Relaxed point defects in SrPd3 (Pm-3m)

Each is one defect in a periodic cell, named by the atoms that it adds and removes. Nearby atoms may have rearranged, and its site needn't be the most stable one. Unless it was free, the lattice is the bulk crystal's, which may come from another functional.

One interstitial H atom (HPd6Sr2), relaxed in r2SCAN with the lattice free:
9
Lattice="-4.3731 -0.0233 -3.9909 0.0233 4.3732 -3.9908 -0.0231 -4.3731 -3.9909" pbc="T T T"
Pd -2.356 1.996 -8.225
Sr -0.183 -0.181 -7.968
Pd -2.379 -2.377 -7.68
H -2.899 -2.897 -5.957
Pd -2.351 0.003 -5.957
Pd -4.349 2.001 -5.957
Pd -0.374 1.998 -5.957
Pd -2.354 3.978 -5.957
Sr -0.183 -0.181 -3.946
